Relaxed crystal structures

Cu2B2SeS3 (C2), relaxed in r2SCAN:
{"group": "C2", "cell": {"a": 10.435, "b": 5.013, "c": 5.114, "beta": 118.37}, "sites": [["Cu", "4c", 0.1335, 0, 0.8727], ["B", "4c", 0.1284, 0.5224, 0.388], ["Se", "2a", 0, 0.3101, 0], ["S", "2b", 0, 0.7168, 0.5], ["S", "4c", 0.2498, 0.7673, 0.3057]]}

CsCuSe4 (P212121), relaxed in r2SCAN:
{"group": "P2_12_12_1", "cell": {"a": 5.56, "b": 9.164, "c": 14.256}, "sites": [["Cs", "4a", 0.1784, 0.0628, 0.3303], ["Cu", "4a", 0.0314, 0.1389, 0.0604], ["Se", "4a", 0.0761, 0.5822, 0.9345], ["Se", "4a", 0.1373, 0.7013, 0.5921], ["Se", "4a", 0.1595, 0.8921, 0.0911], ["Se", "4a", 0.1608, 0.3645, 0.8456]]}

Rb2CuTaSe4 (Fddd), relaxed in r2SCAN:
{"group": "Fddd", "origin": 2, "cell": {"a": 5.759, "b": 14.093, "c": 24.89}, "sites": [["Rb", "16g", 0.125, 0.125, 0.4461], ["Cu", "8a", 0.125, 0.125, 0.125], ["Ta", "8b", 0.125, 0.125, 0.625], ["Se", "32h", 0.1191, 0.2765, 0.9303]]}

RbCuPdSe5 (P21/m), relaxed in r2SCAN:
{"group": "P2_1/m", "cell": {"a": 6.32, "b": 7.327, "c": 9.186, "beta": 102.52}, "sites": [["Rb", "2e", 0.2369, 0.25, 0.4493], ["Cu", "2e", 0.3952, 0.25, 0.8918], ["Pd", "2a", 0, 0, 0], ["Se", "2e", 0.5389, 0.25, 0.1534], ["Se", "2e", 0.7747, 0.25, 0.8648], ["Se", "2e", 0.7881, 0.25, 0.6113], ["Se", "4f", 0.1941, 0.5091, 0.7926]]}

Cu2ZnSiSe4 (Pmn21), relaxed in HSEsol:
{"group": "Pmn2_1", "cell": {"a": 7.687, "b": 6.741, "c": 6.409}, "sites": [["Cu", "4b", 0.2475, 0.1739, 0], ["Zn", "2a", 0, 0.3489, 0.4893], ["Si", "2a", 0, 0.6692, 0.9899], ["Se", "2a", 0, 0.3516, 0.8722], ["Se", "2a", 0, 0.6808, 0.3461], ["Se", "4b", 0.2396, 0.8364, 0.8718]]}
